Relaxed crystal structures

Lu4MgCo2Cd2 (P2/m), relaxed in r2SCAN:
{"group": "P2/m", "cell": {"a": 7.35, "b": 3.483, "c": 8.005, "beta": 108.73}, "sites": [["Lu", "2m", 0.0919, 0, 0.7145], ["Lu", "2m", 0.3995, 0, 0.1917], ["Mg", "1b", 0, 0.5, 0], ["Co", "2n", 0.3486, 0.5, 0.9017], ["Cd", "2n", 0.2938, 0.5, 0.4959]]}

LuMgCo4 (F-43m), relaxed in r2SCAN:
{"group": "F-43m", "cell": {"a": 6.95}, "sites": [["Lu", "4a", 0, 0, 0], ["Mg", "4c", 0.25, 0.25, 0.25], ["Co", "16e", 0.6252, 0.6252, 0.6252]]}

Lu2Mg2Co15 (R-3m), relaxed in r2SCAN:
{"group": "R-3m", "cell": {"a": 8.372, "c": 12.097}, "sites": [["Lu", "6c", 0, 0, 0.3546], ["Mg", "6c", 0, 0, 0.1063], ["Co", "9d", 0.5, 0, 0.5], ["Co", "18f", 0.2921, 0, 0], ["Co", "18h", 0.4957, 0.5043, 0.1492]]}

Lu2Co15Cd2 (R-3m), relaxed in r2SCAN:
{"group": "R-3m", "cell": {"a": 8.481, "c": 12.064}, "sites": [["Lu", "6c", 0, 0, 0.3556], ["Cd", "6c", 0, 0, 0.1091], ["Co", "9d", 0.5, 0, 0.5], ["Co", "18f", 0.2956, 0, 0], ["Co", "18h", 0.4937, 0.5063, 0.1467]]}

MgCo7 (Fm-3m), relaxed in r2SCAN:
{"group": "Fm-3m", "cell": {"a": 7.156}, "sites": [["Mg", "4a", 0, 0, 0], ["Co", "4b", 0.5, 0.5, 0.5], ["Co", "24d", 0, 0.25, 0.25]]}

Lu2Mg2Co15 (P-3m1), relaxed in r2SCAN:
{"group": "P-3m1", "cell": {"a": 4.983, "c": 11.63}, "sites": [["Lu", "2d", "2/3", "1/3", 0.2211], ["Mg", "2c", 0, 0, 0.1225], ["Co", "3e", 0.5, 0, 0], ["Co", "2d", "1/3", "2/3", 0.1667], ["Co", "6i", 0.166, 0.834, 0.332], ["Co", "1b", 0, 0, 0.5], ["Co", "3f", 0.5, 0, 0.5]]}

Lu2Mg2Co15 (P-3m1), relaxed in r2SCAN:
{"group": "P-3m1", "cell": {"a": 4.922, "c": 11.972}, "sites": [["Mg", "2d", "2/3", "1/3", 0.2352], ["Lu", "2c", 0, 0, 0.1298], ["Co", "3e", 0.5, 0, 0], ["Co", "2d", "1/3", "2/3", 0.1673], ["Co", "6i", 0.1672, 0.8328, 0.3349], ["Co", "1b", 0, 0, 0.5], ["Co", "3f", 0.5, 0, 0.5]]}
